Relaxed surfaces of La8YGa7O24 (R-3)

Miller indices refer to the conventional cell with roughly a = 11.2 Å, c = 13.5 Å. A slab's termination, or an adsorbate's site, needn't be the most stable one. Unless it was free, the lattice is the bulk crystal's, which may come from another functional.

A (01-12) slab (14 Ga, 16 La, 48 O and 2 Y atoms), relaxed in r2SCAN with the first 32 atoms held:
80
Lattice="7.8787 0 0 0 11.1898 0 0 0 26.5641" pbc="T T F"
La 1.886 8.309 11.843
Ga 3.804 0 11.885
Y 7.744 0 11.885
O 1.975 0.512 11.886
La 1.864 2.897 11.859
La 5.722 2.881 11.928
O 5.764 5.38 11.875
Ga 3.804 5.595 11.885
Ga 7.744 5.595 11.885
O 1.845 5.81 11.896
La 5.745 8.293 11.912
O 5.633 10.678 11.885
O 7.862 3.929 12.972
O 0.211 9.436 13.118
O 4.189 1.509 13.197
O 3.933 7.099 13.153
O 3.627 4.306 13.367
O 3.402 9.897 13.408
O 7.553 6.706 13.527
O 7.363 1.243 13.625
O 1.825 2.404 14.509
O 5.718 8.77 14.469
La 1.89 5.611 14.603
La 5.721 5.595 14.631
La 1.82 0 14.686
Ga 3.771 2.797 14.659
Ga 7.71 2.797 14.659
Ga 3.771 8.392 14.659
Ga 7.71 8.392 14.659
La 5.651 11.174 14.715
O 5.717 3.191 14.809
O 1.823 8.015 14.849
O 7.653 6.693 8.148
O 3.781 10.261 8.091
O 7.705 1.105 8.174
O 3.753 4.684 8.155
La 1.962 0.177 9.028
La 5.819 11.161 8.985
O 5.832 3.165 9.069
La 5.808 5.624 9.121
La 1.89 5.69 9.076
O 1.952 8.1 9.087
O 1.906 2.646 9.171
Ga 7.724 2.699 9.184
Ga 3.86 3.082 9.164
Ga 7.767 8.216 9.183
O 5.734 8.621 9.229
Ga 3.787 8.683 9.182
O 0.101 9.965 9.932
O 4.102 1.287 10.087
O 0.053 4.496 10.116
O 3.981 6.862 10.325
O 3.443 9.678 10.743
O 7.543 1.843 10.832
O 3.714 3.995 10.808
O 7.645 7.276 10.864
O 7.808 10.048 15.682
O 3.868 1.196 15.753
O 0.097 4.382 15.755
O 4.073 6.836 15.77
O 3.406 4.013 16.172
O 7.387 7.274 16.289
O 3.662 9.688 16.263
O 7.585 1.54 16.393
Ga 7.71 11.015 17.323
O 1.807 0.086 17.359
Ga 3.753 0.242 17.373
La 1.758 2.688 17.362
La 5.656 2.771 17.432
La 1.802 8.499 17.38
La 5.679 8.606 17.38
O 5.683 11.079 17.401
O 1.924 5.926 17.537
Ga 3.782 5.991 17.453
O 5.474 5.256 17.632
Y 7.685 5.454 17.655
O 3.771 1.805 18.404
O 3.862 7.661 18.388
O 7.759 9.448 18.359
O 7.741 3.493 18.457

A (11-20) slab (14 Ga, 16 La, 48 O and 2 Y atoms), relaxed in r2SCAN with the first 32 atoms held:
80
Lattice="7.8787 0 0 -0.135 11.0935 0 0 0 26.6182" pbc="T T F"
O 5.852 2.923 11.517
O 5.785 8.13 11.533
La 5.857 0.042 11.827
La 1.864 11.067 11.811
Ga -0.034 2.773 11.91
Ga 3.906 2.773 11.91
Ga -0.101 8.32 11.91
Ga 3.838 8.32 11.91
La 1.954 5.505 11.994
La 5.813 5.573 12.01
O 1.96 2.624 12.304
O 1.891 8.51 12.288
O 7.693 4.46 13.042
O 7.398 9.861 12.954
O 4.324 1.312 13.199
O 4.001 6.815 13.203
O 4.049 4.065 13.419
O 4.207 9.571 13.415
O 7.498 1.74 13.465
O 7.62 7.188 13.597
O 2.11 0 14.196
O 1.912 5.557 14.493
Y 0 0 14.708
Ga 3.939 0 14.708
La 1.955 2.801 14.708
La 5.786 2.83 14.724
Ga -0.067 5.547 14.708
Ga 3.872 5.547 14.708
La 1.958 8.264 14.692
La 5.789 8.293 14.708
O 5.832 5.536 14.923
O 5.768 0 15.219
O 7.708 7.61 8.072
O 3.869 9.28 8.141
O 7.848 1.734 8.171
O 3.996 3.546 8.189
O 2.13 5.672 8.585
Y -0.009 5.658 8.914
O 2.027 0.051 9.007
La 1.898 8.32 9.046
La 2.023 2.62 9.079
Ga 3.834 5.233 9.145
La 5.798 8.351 9.14
O 5.874 0.039 9.238
Ga 0.044 0.176 9.21
La 5.867 2.621 9.161
Ga 3.794 10.839 9.175
O 5.668 5.616 9.275
O 0.006 9.571 10.155
O 3.824 1.492 10.314
O 0.286 3.868 10.277
O 3.501 7.111 10.4
O 3.568 4.317 10.795
O 0.196 6.747 10.817
O 3.74 9.927 10.825
O 0.077 1.116 10.879
O 3.621 1.594 15.772
O 0.054 3.855 15.752
O 3.751 7.152 15.756
O 0.106 9.265 15.807
O 3.738 4.332 16.246
O 3.478 9.821 16.34
O -0.017 6.614 16.579
O 0.169 1.16 16.738
O 5.744 2.76 17.295
O 5.709 8.401 17.3
Ga 3.852 2.418 17.438
Ga 3.811 7.99 17.429
Ga -0.049 8.353 17.442
Ga 0.073 2.904 17.452
La 5.834 5.363 17.459
La 1.945 5.425 17.605
La 5.759 10.943 17.602
O 2.058 2.923 17.754
O 1.921 8.199 17.779
La 1.863 10.846 17.757
O 3.961 6.372 18.424
O 3.959 0.82 18.49
O 7.748 4.403 18.488
O 7.704 9.876 18.519

A (11-23) slab (21 Ga, 24 La, 72 O and 3 Y atoms), relaxed in r2SCAN with the first 46 atoms held:
120
Lattice="7.8787 0 0 0.0675 17.6774 0 0 0 26.2279" pbc="T T F"
O 3.981 3.52 11.255
La 1.958 8.047 11.331
La 5.789 8.023 11.353
La 5.79 16.918 11.446
La 1.931 16.955 11.386
O 3.47 12.491 11.541
O 7.626 3.754 11.748
O 0.246 6.51 11.971
O 5.764 1.63 12.18
O 5.785 11.088 12.195
O 4.257 15.218 12.221
Ga 3.804 1.831 12.257
Ga 7.744 1.831 12.257
O 1.845 2.033 12.335
O 3.419 6.122 12.294
O 1.891 10.252 12.319
Ga 3.838 10.67 12.257
Ga 7.777 10.67 12.257
O 7.43 14.831 12.543
O 7.929 17.586 12.767
O 4.207 8.849 12.973
La 1.886 4.422 13.069
La 5.745 4.385 13.129
La 1.888 13.318 13.161
La 5.719 13.293 13.183
O 3.627 0.143 13.259
O 7.398 9.196 13.393
O 1.892 15.656 13.747
O 3.933 2.862 13.933
O 5.633 6.658 13.852
O 0.056 11.916 13.861
Ga 3.804 7.144 14.013
Y 7.744 7.144 14.013
Ga 3.838 15.982 14.013
Ga 7.777 15.982 14.013
O 3.676 11.425 14.092
O 7.553 2.371 14.164
O 1.975 7.629 14.174
O 5.784 16.309 14.279
O 0.211 5.091 14.633
La 1.89 0.994 14.842
O 3.981 14.145 14.766
La 5.721 0.97 14.864
La 1.864 9.902 14.897
La 5.722 9.866 14.957
O 3.402 5.438 15.053
O 4.697 8.188 7.399
La 2.34 15.026 7.928
La 5.64 6.197 8.022
O 1.305 17.09 8
O 3.602 1.879 8.208
O 7.453 10.708 8.304
O 0.76 13.521 8.459
Ga 3.658 8.695 8.729
Ga 4.098 0.261 8.812
O 5.965 0.581 8.754
O 4.214 4.612 8.808
O 3.618 13.09 8.83
Ga 7.717 0.057 8.918
O 7.367 4.353 8.887
O 1.878 9.128 8.916
Ga 7.879 9.065 8.886
O 7.255 7.386 9.096
O 4 16.15 9.121
La 1.846 11.648 9.434
La 2.035 2.925 9.484
La 5.751 2.869 9.632
La 5.799 11.597 9.63
O 3.873 7.264 9.921
O 4.173 9.958 10.105
O 0.279 1.423 10.176
O 7.632 16.393 10.176
Y 7.791 14.269 10.341
O 1.838 5.092 10.372
Ga 7.768 5.275 10.506
Ga 3.794 5.395 10.515
O 5.705 13.8 10.473
Ga 3.876 14.102 10.529
O 2.09 14.719 10.61
O 3.678 0.714 10.65
O 7.615 9.434 10.75
O 5.817 5.635 10.827
O 0.241 12.194 11.089
O 7.722 14.357 15.21
O 5.757 12.207 15.562
O 0.141 17.202 15.574
O 1.853 3.209 15.665
O 5.747 3.96 15.686
O 4.194 8.155 15.66
Ga 3.813 3.598 15.764
Ga 7.689 3.594 15.799
Ga 7.778 12.39 15.763
O 1.909 12.528 15.773
Ga 3.847 12.526 15.824
O 3.336 16.632 15.93
O 7.769 10.457 16.158
O 3.936 1.692 16.343
O 7.288 7.671 16.281
La 1.867 6.203 16.661
La 1.778 14.811 16.672
La 5.923 14.954 16.682
La 5.533 6.083 16.804
O 7.704 2.048 16.961
O 4.148 10.481 17.029
O 1.785 8.679 17.224
Ga 3.743 0.121 17.332
O 0.262 4.749 17.434
Ga 3.656 8.756 17.399
Ga 7.861 9.065 17.428
O 3.449 4.387 17.508
O 7.378 12.976 17.524
O 4.175 13.485 17.465
O 5.549 17.288 17.626
Y 7.707 -0.001 17.712
O 0.125 15.605 17.922
La 1.787 2.953 18.042
O 2.101 0.508 18.118
O 3.982 7.149 18.133
La 5.815 11.641 18.28
O 6.769 9.631 18.703

A (10-14) slab (28 Ga, 32 La, 96 O and 4 Y atoms), relaxed in r2SCAN with the first 50 atoms held:
160
Lattice="11.1898 0 0 0 13.6852 0 0 0 28.4878" pbc="T T F"
O 3.175 3.358 11.949
O 1.293 5.451 12.385
O 6.884 5.616 12.544
O 4.352 12.13 12.53
O 10.079 12.321 12.626
O 1.666 12.951 12.552
O 4.09 5.968 12.667
O 7.349 12.966 12.822
O 9.68 6.082 12.9
O 0.512 7.992 13.302
O 10.974 1.228 13.431
La 2.698 1.269 13.425
La 8.475 1.295 13.434
Ga 2.797 4.652 13.416
Ga 8.392 4.652 13.416
La 2.897 8.035 13.408
La 8.309 8.009 13.399
O 5.81 8.076 13.402
Ga 2.797 11.495 13.416
Ga 8.392 11.495 13.416
O 5.083 1.313 13.531
O 7.104 3.222 13.933
O 9.436 10.024 14.011
O 1.505 3.337 14.166
O 6.706 10.669 14.207
O 9.901 3.689 14.289
O 3.929 10.039 14.281
O 1.243 10.86 14.303
O 4.302 3.854 14.448
O 2.42 5.947 14.884
O 3.191 12.784 14.945
Ga 0 2.384 15.013
Ga 5.595 2.384 15.013
La 0.016 5.708 14.974
La 5.595 5.817 14.981
Y 0 9.227 15.013
Ga 5.595 9.227 15.013
La 5.595 12.637 15.045
O 7.999 5.67 15.082
O 8.77 12.507 15.143
La 11.174 12.746 15.052
O 6.888 0.915 15.579
O 1.289 1.08 15.737
O 9.947 7.594 15.723
O 7.261 8.415 15.745
O 4.484 7.785 15.82
O 9.685 1.432 15.86
O 1.754 8.43 16.015
O 4.085 1.546 16.093
O 6.106 3.456 16.496
O 0.299 6.358 7.465
O 5.793 5.783 7.572
O 5.029 12.653 7.705
O 10.362 12.671 7.841
Y 0.07 4.561 8.422
La 5.685 0.923 8.552
La 5.542 7.75 8.594
O 2.197 0.935 8.689
La 10.988 8.014 8.734
La 11.135 0.926 8.777
Ga 5.641 4.496 8.786
O 3.282 7.803 8.844
Ga 5.541 11.32 8.785
Ga 11.105 11.355 8.772
O 7.921 0.926 8.864
O 8.636 7.716 8.895
O 6.713 9.921 9.034
O 1.242 10.141 9.097
O 9.96 3.02 9.215
O 4.527 3.077 9.184
O 1.74 3.841 9.529
O 7.227 3.899 9.541
O 9.698 10.424 9.581
O 4.064 10.617 9.713
Ga 2.779 2.268 9.97
Ga 8.356 2.377 10.094
Ga 2.78 9.169 10.094
Ga 8.274 9.165 10.095
O 6.193 12.514 10.118
O 5.236 5.758 10.246
O 10.761 5.763 10.188
La 2.711 12.575 10.248
La 8.537 12.587 10.222
La 2.798 5.893 10.341
O 0.314 12.54 10.264
La 8.35 5.849 10.4
O 3.962 0.904 10.696
O 1.37 7.816 10.728
O 9.656 0.878 11.011
O 6.971 7.89 10.963
O 1.178 1.51 11.094
O 6.933 1.723 11.257
O 4.193 8.258 11.279
O 9.811 8.264 11.31
O 7.972 10.431 11.647
Y 5.619 0.082 11.823
La 0.03 3.452 11.784
O 8.857 3.633 11.752
Ga 5.547 6.93 11.83
Ga 11.17 6.904 11.817
La 5.584 10.18 11.826
O 2.333 10.262 11.786
La 11.151 10.257 11.803
Ga 0.024 0.067 11.874
La 5.563 3.549 11.892
La 8.482 3.53 16.526
Ga 2.755 0.106 16.571
Ga 8.347 0.103 16.576
O 0.321 3.597 16.581
La 2.768 3.552 16.568
Ga 2.859 6.942 16.56
Ga 8.421 6.93 16.604
La 2.86 10.531 16.593
La 8.264 10.469 16.59
O 5.298 10.379 16.675
O 10.64 10.467 16.773
O 4.005 5.482 17.147
O 1.408 12.427 17.054
O 7.003 12.473 17.228
O 9.595 5.474 17.347
O 1.297 6.085 17.431
O 4.164 12.769 17.517
O 6.956 6.261 17.631
O 9.725 12.966 17.671
La 5.549 1.085 18.043
O 7.917 1.402 18.09
O 8.95 8.189 18.138
O 2.354 1.13 18.215
La 11.152 1.134 18.171
La 0.134 8.077 18.186
O 3.194 8.078 18.217
La 5.563 8.123 18.228
Ga 0.036 4.649 18.263
Ga 11.103 11.52 18.342
Ga 5.549 11.514 18.372
Y 5.641 4.673 18.512
O 1.301 10.188 18.69
O 10.059 3.176 18.804
O 6.896 10.137 18.834
O 4.363 2.967 18.921
O 1.717 3.825 19.096
O 4.003 10.6 19.305
O 9.567 10.742 19.414
Ga 2.769 2.388 19.633
Ga 8.542 2.457 19.614
O 7.46 3.918 19.569
O 10.994 6.032 19.604
Ga 2.699 9.342 19.584
Ga 8.412 9.325 19.605
O 0.429 12.876 19.56
O 5.903 12.923 19.61
La 8.701 6.045 19.747
O 4.904 6.327 19.711
La 8.264 12.817 19.724
La 2.632 6.108 19.751
La 2.681 12.855 19.781
O 8.995 1.038 20.587
O 1.883 8.085 20.556
O 8.04 7.964 20.688
O 2.859 1.107 20.861
